Relaxed surfaces of ThNd7Sc8O24 (Pm)

Miller indices refer to the conventional cell with roughly a = 8.1 Å, b = 8.0 Å, c = 8.1 Å, beta = 92.1°. A slab's termination, or an adsorbate's site, needn't be the most stable one. Unless it was free, the lattice is the bulk crystal's, which may come from another functional.

A (10-1) slab (14 Nd, 48 O, 16 Sc and 2 Th atoms, net moment 2 μB), relaxed in r2SCAN with the first 32 atoms held:
80
Lattice="8.0141 0 0 0 11.1818 0 0 0 26.6642" pbc="T T F"
Nd 4.007 2.865 11.55
Nd 4.007 8.463 11.529
O 0 4.99 11.641
O 0 10.554 11.641
Sc 2.01 5.582 11.86
Sc 6.004 5.582 11.86
Sc 2.005 11.173 11.88
Sc 6.009 11.173 11.88
O 4.007 0.608 12.102
O 4.007 6.201 12.125
Nd 0 2.721 12.224
Nd 0 8.304 12.207
O 2.45 3.891 13.022
O 5.564 3.891 13.022
O 2.467 9.464 13.037
O 5.547 9.464 13.037
O 1.531 1.109 13.627
O 6.483 1.109 13.627
O 1.528 6.654 13.651
O 6.486 6.654 13.651
Nd 4.007 5.489 14.45
Nd 4.007 11.099 14.419
O 0 8.967 14.543
O 0 3.44 14.563
Sc 2.008 2.784 14.782
Sc 6.006 2.784 14.782
Sc 2.022 8.399 14.777
Sc 5.992 8.399 14.777
O 4.007 2.192 15.005
O 4.007 7.752 15.037
Nd 0 0.064 15.113
Th 0 5.702 15.169
O 1.866 6.407 8.111
O 6.148 6.407 8.111
O 1.744 0.854 8.169
O 6.27 0.854 8.169
Nd 4.007 0.053 8.727
O 0 3.356 8.749
Nd 4.007 5.592 8.719
O 0 8.922 8.729
O 4.007 2.424 8.983
Sc 1.904 2.669 9.049
Sc 6.111 2.669 9.049
Sc 1.972 8.188 8.963
Sc 6.042 8.188 8.963
Nd 0 5.6 9.238
Th 0 11.113 9.199
O 4.007 7.783 9.266
O 2.438 10.037 10.117
O 5.576 10.037 10.117
O 2.467 4.403 10.165
O 5.547 4.403 10.165
O 1.566 1.69 10.766
O 6.448 1.69 10.766
O 1.567 7.302 10.763
O 6.447 7.302 10.763
O 2.39 10.119 15.823
O 5.624 10.119 15.823
O 2.409 4.514 15.874
O 5.605 4.514 15.874
O 1.547 1.62 16.461
O 6.467 1.62 16.461
O 1.476 7.17 16.474
O 6.538 7.17 16.474
O 0 4.918 17.336
Nd 4.007 2.782 17.425
Nd 4.007 8.268 17.485
Sc 2.114 11.012 17.603
Sc 5.9 11.012 17.603
Sc 2.058 5.373 17.732
Sc 5.956 5.373 17.732
O 0 10.857 17.652
O 4.007 0.553 17.898
Nd 0 2.728 17.929
O 4.007 6.028 17.923
Nd 0 8.449 17.955
O 2.134 3.581 18.544
O 5.88 3.581 18.544
O 2.182 9.235 18.464
O 5.832 9.235 18.464

A (10-1) slab (14 Nd, 48 O, 16 Sc and 2 Th atoms, net moment 1.9 μB), relaxed in r2SCAN with the first 32 atoms held:
80
Lattice="8.0141 0 0 0 11.1818 0 0 0 26.6838" pbc="T T F"
Nd 4.007 11.099 11.538
Nd 4.007 5.489 11.569
O 0 3.44 11.682
O 0 8.967 11.663
Sc 2.008 2.784 11.901
Sc 6.006 2.784 11.901
Sc 2.022 8.399 11.897
Sc 5.992 8.399 11.897
O 4.007 2.192 12.125
Nd 0 0.064 12.232
O 4.007 7.752 12.156
Th 0 5.702 12.288
O 2.437 4.487 13.044
O 5.577 4.487 13.044
O 2.459 10.075 13.056
O 5.555 10.075 13.056
O 1.507 7.27 13.627
O 6.507 7.27 13.627
O 1.555 1.683 13.657
O 6.459 1.683 13.657
Nd 4.007 2.864 14.466
Nd 4.007 8.447 14.487
O 0 4.955 14.578
O 0 10.572 14.578
Sc 2.005 5.573 14.817
Sc 6.009 5.573 14.817
Sc 2.01 11.164 14.797
Sc 6.004 11.164 14.797
O 4.007 6.19 15.039
O 4.007 0.602 15.062
Nd 0 2.705 15.144
Nd 0 8.303 15.161
O 1.873 1.979 8.145
O 6.141 1.979 8.145
O 1.818 7.499 8.239
O 6.196 7.499 8.239
Nd 4.007 8.319 8.74
Nd 4.007 2.799 8.763
O 0 5.008 8.819
O 0 10.738 8.77
Sc 1.963 0.19 8.994
Sc 6.051 0.19 8.994
Sc 1.894 5.731 9.08
Sc 6.12 5.731 9.08
O 4.007 5.931 9.08
Nd 0 8.515 9.199
O 4.007 0.613 9.304
Nd 0 2.755 9.253
O 2.464 3.956 10.227
O 5.55 3.956 10.227
O 2.482 9.547 10.195
O 5.532 9.547 10.195
O 1.554 1.088 10.81
O 6.46 1.088 10.81
O 1.587 6.601 10.904
O 6.427 6.601 10.904
O 2.436 3.872 15.916
O 5.578 3.872 15.916
O 2.405 9.441 15.897
O 5.609 9.441 15.897
O 1.534 6.758 16.514
O 6.48 6.758 16.514
O 1.497 1.119 16.595
O 6.517 1.119 16.595
O 0 3.399 17.41
Nd 4.007 0.084 17.481
Nd 4.007 5.553 17.455
Sc 2.124 8.501 17.629
Sc 5.89 8.501 17.629
O 0 8.78 17.642
Sc 2.052 2.982 17.721
Sc 5.962 2.982 17.721
O 4.007 2.3 17.93
O 4.007 7.808 17.945
Nd 0 5.564 17.973
Th 0 11.103 17.955
O 2.113 10.308 18.521
O 5.901 10.308 18.521
O 2.143 4.762 18.579
O 5.871 4.762 18.579

A (110) slab (14 Nd, 48 O, 16 Sc and 2 Th atoms, net moment 2 μB), relaxed in r2SCAN with the first 32 atoms held:
80
Lattice="8.0744 0 0 -0.3201 11.3635 0 0 0 26.5653" pbc="T T F"
O 5.733 4.367 11.244
Th 5.856 6.889 11.627
Nd 1.917 7.016 11.754
Sc 3.703 4.279 11.882
Sc 7.767 4.298 11.878
O 1.555 9.365 11.898
Sc 3.555 9.995 11.883
Sc 7.601 9.986 11.876
O 5.564 10.598 11.861
Nd 5.536 1.58 11.999
Nd 1.573 1.676 12.093
O 1.711 4.276 12.508
O 7.499 2.462 12.875
O 3.376 0.36 12.968
O 4.102 6.072 12.97
O 6.988 8.343 13.074
O 4.339 3.081 13.492
O 7.243 5.42 13.604
O -0.144 11.073 13.63
O 3.808 8.987 13.715
O 1.555 7.172 14.102
Nd 1.651 9.797 14.52
Nd 5.802 9.86 14.583
Sc 3.703 1.478 14.697
Sc 7.767 1.474 14.717
O 1.711 2.104 14.692
Sc 3.555 7.16 14.732
Sc 7.601 7.154 14.724
O 5.733 0.841 14.789
Nd 1.319 4.442 14.846
Nd 5.485 4.526 14.928
O 5.564 7.142 15.335
O 0.037 5.307 8.124
O 3.98 9.003 8.134
O 4.072 3.409 8.214
O 7.523 10.827 8.2
O 1.901 1.525 8.588
Nd 1.83 4.013 8.821
Nd 6.133 4.092 8.896
Sc 7.991 1.291 8.993
Sc 3.71 7.342 9.041
Sc 3.826 1.626 9.129
Sc 7.818 6.978 9.055
O 5.701 6.536 9.241
O 1.623 7.742 9.203
Nd 1.443 10.078 9.178
Nd 5.545 10.175 9.259
O 5.901 1.41 9.557
O 3.364 11.06 10.071
O 7.146 8.734 10.243
O 0.201 3.129 10.255
O 3.054 5.513 10.256
O 0.47 0.186 10.729
O 3.451 2.512 10.895
O -0.094 6.128 10.919
O 4.046 8.186 10.87
O 3.31 5.312 15.678
O -0.211 8.948 15.712
O 7.271 3.204 15.781
O 2.793 11.265 15.897
O 0.16 5.924 16.369
O 3.067 8.324 16.389
O 4.085 2.605 16.463
O 7.968 0.447 16.6
O 5.446 10.126 17.065
Th 5.762 1.265 17.348
Nd 1.907 1.374 17.393
O 5.597 4.906 17.403
O 1.586 3.684 17.456
Sc 7.56 4.14 17.536
Sc 3.497 4.487 17.507
Sc 7.512 9.806 17.488
Sc 3.334 10.085 17.616
Nd 5.207 7.288 17.685
Nd 1.42 7.401 17.777
O 1.361 9.926 18.031
O 3.897 0.58 18.434
O 7.253 8.038 18.385
O 7.094 2.499 18.519
O 3.194 6.137 18.481

A (011) slab (14 Nd, 48 O, 16 Sc and 2 Th atoms, net moment 2 μB), relaxed in r2SCAN with the first 32 atoms held:
80
Lattice="8.0626 0 0 0.3205 11.3718 0 0 0 26.6021" pbc="T T F"
O 5.895 1.351 11.261
Nd 6.311 10.096 11.689
O 6.027 6.432 11.839
Nd 2.402 10.015 11.769
Sc 3.886 1.371 11.876
Sc 7.893 1.371 11.858
Sc 4.035 7.058 11.889
Sc 8.063 7.052 11.891
O 2.032 7.671 11.885
Nd 5.679 4.088 12.009
Nd 1.75 4.01 12.087
O 1.851 1.379 12.546
O 7.668 3.202 12.889
O 3.53 5.313 12.984
O 4.538 10.996 12.99
O 7.475 8.669 13.106
O 4.453 2.591 13.496
O 7.425 0.306 13.642
O 0.348 5.935 13.652
O 4.284 8.054 13.717
O 2.032 9.884 14.113
Nd 2.129 7.248 14.518
Nd 6.282 7.178 14.588
O 1.851 3.532 14.714
Sc 3.886 4.203 14.727
Sc 7.893 4.22 14.727
Sc 4.035 9.876 14.725
Sc 8.063 9.874 14.732
O 5.895 4.817 14.751
Nd 5.603 1.143 14.934
Th 1.414 1.223 14.855
O 6.027 9.922 15.352
O 0.203 0.338 8.14
O 4.216 2.256 8.195
O 8.061 6.237 8.187
O 4.272 7.914 8.186
O 2.077 4.297 8.558
Nd 1.976 1.62 8.827
Nd 6.256 1.482 8.9
Sc 8.121 4.349 8.983
Sc 3.993 4.021 9.105
Th 1.95 6.93 9.136
Sc 4.19 9.677 9.066
Sc 8.241 10.045 9.116
O 6.148 10.446 9.138
O 2.071 9.227 9.193
Nd 6.002 6.863 9.275
O 6.045 4.35 9.517
O 3.781 5.969 10.089
O 3.19 0.129 10.21
O 0.364 2.57 10.213
O 7.673 8.219 10.188
O 0.665 5.505 10.688
O 4.491 8.811 10.844
O 3.591 3.141 10.856
O 0.393 10.913 10.918
O 3.429 0.34 15.672
O 7.51 2.394 15.702
O 0.256 8.1 15.707
O 3.191 5.773 15.877
O 0.655 11.085 16.283
O 4.285 3.004 16.405
O 8.132 5.303 16.513
O 3.59 8.753 16.452
O 5.872 6.952 17.11
O 1.788 1.901 17.283
O 5.766 0.791 17.381
Nd 5.935 4.389 17.372
Sc 3.682 1.174 17.516
Nd 1.902 4.2 17.466
Sc 3.755 6.839 17.481
Sc 7.988 7.207 17.489
Sc 7.75 1.518 17.687
Nd 5.75 9.831 17.654
Nd 1.795 9.744 17.863
O 1.858 7.255 18.072
O 7.639 3.311 18.442
O 3.914 5.071 18.394
O 7.671 8.936 18.406
O 3.784 10.837 18.492

A (001) slab (14 Nd, 48 O, 16 Sc and 2 Th atoms, net moment 2 μB), relaxed in r2SCAN with the first 34 atoms held:
80
Lattice="8.0141 0 0 0 8.0626 0 0 0 31.7801" pbc="T T F"
Nd 0 6.633 12.154
O 0 0.715 13.293
O 2.459 2.488 13.459
O 5.555 2.488 13.459
O 4.007 5.118 13.615
Sc 2.022 0.49 13.865
Sc 5.992 0.49 13.865
Sc 2.01 4.497 13.878
Sc 6.004 4.497 13.878
O 0 3.93 14.154
O 1.528 6.532 14.345
O 6.486 6.532 14.345
O 4.007 0.23 14.512
Nd 4.007 2.393 15.624
Nd 4.007 6.302 15.738
O 1.507 0.958 15.878
O 6.507 0.958 15.878
O 2.45 4.165 15.902
O 5.564 4.165 15.902
Th 0 6.969 16.082
Nd 0 2.78 16.194
O 0 4.965 17.295
O 2.437 6.672 17.483
O 5.577 6.672 17.483
O 4.007 1.228 17.635
Sc 2.005 0.641 17.926
Sc 6.009 0.641 17.926
Sc 2.008 4.669 17.92
Sc 6.006 4.669 17.92
O 0 0.04 18.207
O 1.531 2.676 18.329
O 6.483 2.676 18.329
O 4.007 4.42 18.502
Nd 4.007 6.575 19.638
O 1.346 0.42 7.914
O 6.668 0.42 7.914
Nd 0 2.229 8.189
Th 0 6.686 8.192
O 0 4.53 9.184
O 2.118 6.331 9.512
O 5.896 6.331 9.512
Sc 2.07 0.327 9.81
Sc 5.944 0.327 9.81
Sc 1.988 4.406 9.93
Sc 6.026 4.406 9.93
O 4.007 0.637 9.969
O 1.569 2.361 10.186
O 6.445 2.361 10.186
O 0 7.892 10.219
O 4.007 4.183 10.437
Nd 4.007 6.387 11.511
Nd 4.007 2.202 11.669
O 1.505 4.755 11.868
O 6.509 4.755 11.868
O 2.344 7.961 11.945
O 5.67 7.961 11.945
Nd 0 2.663 12.013
Nd 4.007 2.529 19.823
O 1.655 5.219 19.835
O 6.359 5.219 19.835
O 2.529 0.413 19.91
O 5.485 0.413 19.91
Nd 0 2.99 20.158
Nd 0 6.783 20.41
O 0 0.992 21.384
O 4.007 5.285 21.541
O 2.41 2.789 21.597
O 5.604 2.789 21.597
Sc 2.05 0.743 21.836
Sc 5.964 0.743 21.836
O 0 4.571 21.831
Sc 1.961 4.833 22.012
Sc 6.053 4.833 22.012
O 1.83 6.892 22.222
O 6.184 6.892 22.222
O 4.007 0.684 22.687
Nd 4.007 2.966 23.648
Nd 4.007 6.506 23.611
O 2.614 4.663 23.893
O 5.4 4.663 23.893

A (10-2) slab (21 Nd, 72 O, 24 Sc and 3 Th atoms, net moment 3 μB), relaxed in r2SCAN with the first 47 atoms held:
120
Lattice="8.0141 0 0 0 17.7449 0 0 0 27.0529" pbc="T T F"
Nd 0 1.124 11.476
Nd 0 9.867 11.542
O 1.528 14.05 11.6
O 6.486 14.05 11.6
O 0 16.529 11.685
O 2.45 11.234 11.911
O 5.564 11.234 11.911
O 0 6.513 12.089
Sc 2.005 7.175 12.112
Sc 6.009 7.175 12.112
O 4.007 7.831 12.119
Sc 2.022 16.068 12.092
Sc 5.992 16.068 12.092
O 1.555 3.12 12.292
O 6.459 3.12 12.292
O 4.007 15.542 12.549
O 2.459 0.288 12.638
O 5.555 0.288 12.638
Nd 4.007 4.5 12.669
Nd 4.007 13.212 12.736
Th 0 13.649 13.346
Nd 0 4.573 13.361
O 1.531 8.805 13.396
O 6.483 8.805 13.396
O 0 11.313 13.515
O 2.467 5.94 13.765
O 5.547 5.94 13.765
O 0 1.256 13.913
Sc 2.01 1.887 13.925
Sc 6.004 1.887 13.925
Sc 2.008 10.765 13.937
Sc 6.006 10.765 13.937
O 4.007 2.559 13.973
O 1.507 15.57 14.097
O 6.507 15.57 14.097
O 4.007 10.279 14.343
Nd 4.007 7.938 14.534
O 2.437 12.749 14.459
O 5.577 12.749 14.459
Nd 4.007 16.963 14.523
Nd 0 8.305 15.142
Nd 0 17.048 15.207
O 1.528 3.487 15.266
O 6.486 3.487 15.266
O 0 5.965 15.35
O 2.45 0.671 15.577
O 5.564 0.671 15.577
O 0 9.405 7.889
Nd 0 11.749 8.11
O 1.759 6.823 8.278
O 6.255 6.823 8.278
O 0 17.173 8.421
O 4.007 0.2 8.482
Sc 1.902 8.879 8.501
Sc 6.112 8.879 8.501
Sc 1.965 0.028 8.593
Sc 6.049 0.028 8.593
O 4.007 8.578 8.735
O 1.555 13.657 8.681
O 6.46 13.657 8.681
O 2.159 10.81 9.047
O 5.855 10.81 9.047
Nd 4.007 14.943 8.992
Nd 4.007 6.286 9.089
Th 0 6.362 9.554
Nd 0 15.107 9.644
O 1.754 1.507 9.891
O 6.26 1.507 9.891
O 0 4.093 9.881
O 2.375 16.38 9.992
O 5.639 16.38 9.992
Sc 1.978 3.538 10.333
Sc 6.036 3.538 10.333
Sc 2.029 12.467 10.263
Sc 5.985 12.467 10.263
O 4.007 13.088 10.319
O 0 11.9 10.38
O 1.51 8.384 10.465
O 6.504 8.384 10.465
O 4.007 3.103 10.716
O 2.456 5.52 10.804
O 5.558 5.52 10.804
Nd 4.007 9.854 10.793
Nd 4.007 0.818 10.868
O 4.007 14.936 15.648
O 0 13.747 15.664
Sc 1.986 5.448 15.833
Sc 6.028 5.448 15.833
Sc 2.002 14.356 15.824
Sc 6.012 14.356 15.824
O 1.534 10.336 15.996
O 6.48 10.336 15.996
O 4.007 4.977 16.331
O 2.475 7.476 16.259
O 5.539 7.476 16.259
Nd 4.007 11.669 16.418
Nd 4.007 2.658 16.529
Nd 0 11.797 16.919
O 1.854 15.986 17.021
O 6.16 15.986 17.021
O 0 0.563 17.228
Th 0 3.064 17.171
O 2.462 13.143 17.349
O 5.552 13.143 17.349
Sc 2.073 0.234 17.542
Sc 5.941 0.234 17.542
O 0 8.458 17.494
Sc 2.077 8.947 17.641
Sc 5.937 8.947 17.641
O 4.007 9.66 17.615
O 1.381 4.987 17.711
O 6.634 4.987 17.711
O 2.132 2.204 17.869
O 5.882 2.204 17.869
Nd 4.007 15.13 17.946
O 4.007 17.432 18.131
Nd 4.007 6.455 18.2
Nd 0 6.564 18.738
O 2.2 7.533 19.035
O 5.814 7.533 19.035

A (101) slab (14 Nd, 48 O, 16 Sc and 2 Th atoms, net moment 2 μB), relaxed in r2SCAN with the first 32 atoms held:
80
Lattice="8.0141 0 0 0 11.6349 0 0 0 26.2044" pbc="T T F"
O 4.007 0.246 11.095
O 4.007 6.087 11.092
Nd 0 3.258 11.634
Th 0 9.131 11.587
Sc 2.005 0.025 11.712
Sc 6.009 0.025 11.712
Sc 2.01 5.822 11.712
Sc 6.004 5.822 11.712
Nd 4.007 2.564 11.782
Nd 4.007 8.412 11.801
O 0 5.605 12.304
O 0 11.422 12.331
O 2.459 4.084 12.804
O 5.555 4.084 12.804
O 2.437 9.889 12.801
O 5.577 9.889 12.801
O 2.467 1.184 13.419
O 5.547 1.184 13.419
O 2.45 6.987 13.401
O 5.564 6.987 13.401
O 0 8.528 13.85
O 0 2.691 13.914
Nd 4.007 5.516 14.43
Nd 4.007 11.313 14.422
Sc 2.022 2.926 14.482
Sc 5.992 2.926 14.482
Sc 2.008 8.749 14.506
Sc 6.006 8.749 14.506
Nd 0 0.356 14.58
Nd 0 6.191 14.572
O 4.007 3.187 15.128
O 4.007 8.973 15.098
O 2.184 6.686 8.106
O 5.83 6.686 8.106
O 2.189 0.903 8.157
O 5.825 0.903 8.157
O 0 2.694 8.543
Nd 0 0.116 8.613
Nd 0 5.896 8.693
Nd 4.007 11.387 8.842
Nd 4.007 5.566 8.904
O 0 8.243 8.879
Sc 1.961 2.688 9.028
Sc 6.053 2.688 9.028
Sc 1.987 8.471 8.976
Sc 6.027 8.471 8.976
O 4.007 3.203 9.226
O 4.007 8.997 9.311
O 1.559 4.637 10.03
O 6.455 4.637 10.03
O 1.468 10.435 10.079
O 6.546 10.435 10.079
O 1.729 1.879 10.821
O 6.286 1.879 10.821
O 1.753 7.738 10.855
O 6.261 7.738 10.855
O 1.724 4.796 15.423
O 6.29 4.796 15.423
O 1.761 10.612 15.411
O 6.253 10.612 15.411
O 1.504 1.786 16.249
O 6.51 1.786 16.249
O 1.535 7.555 16.194
O 6.479 7.555 16.194
O 4.007 0.311 16.905
O 4.007 6.151 17.025
Sc 1.969 5.655 17.172
Sc 6.045 5.655 17.172
Sc 1.981 11.426 17.23
Sc 6.033 11.426 17.23
Nd 4.007 2.686 17.349
Nd 4.007 8.537 17.323
O 0 11.241 17.438
Th 0 3.051 17.533
Nd 0 8.919 17.491
O 0 5.508 17.641
O 2.138 3.832 18.073
O 5.876 3.832 18.073
O 2.188 9.633 18.126
O 5.826 9.633 18.126
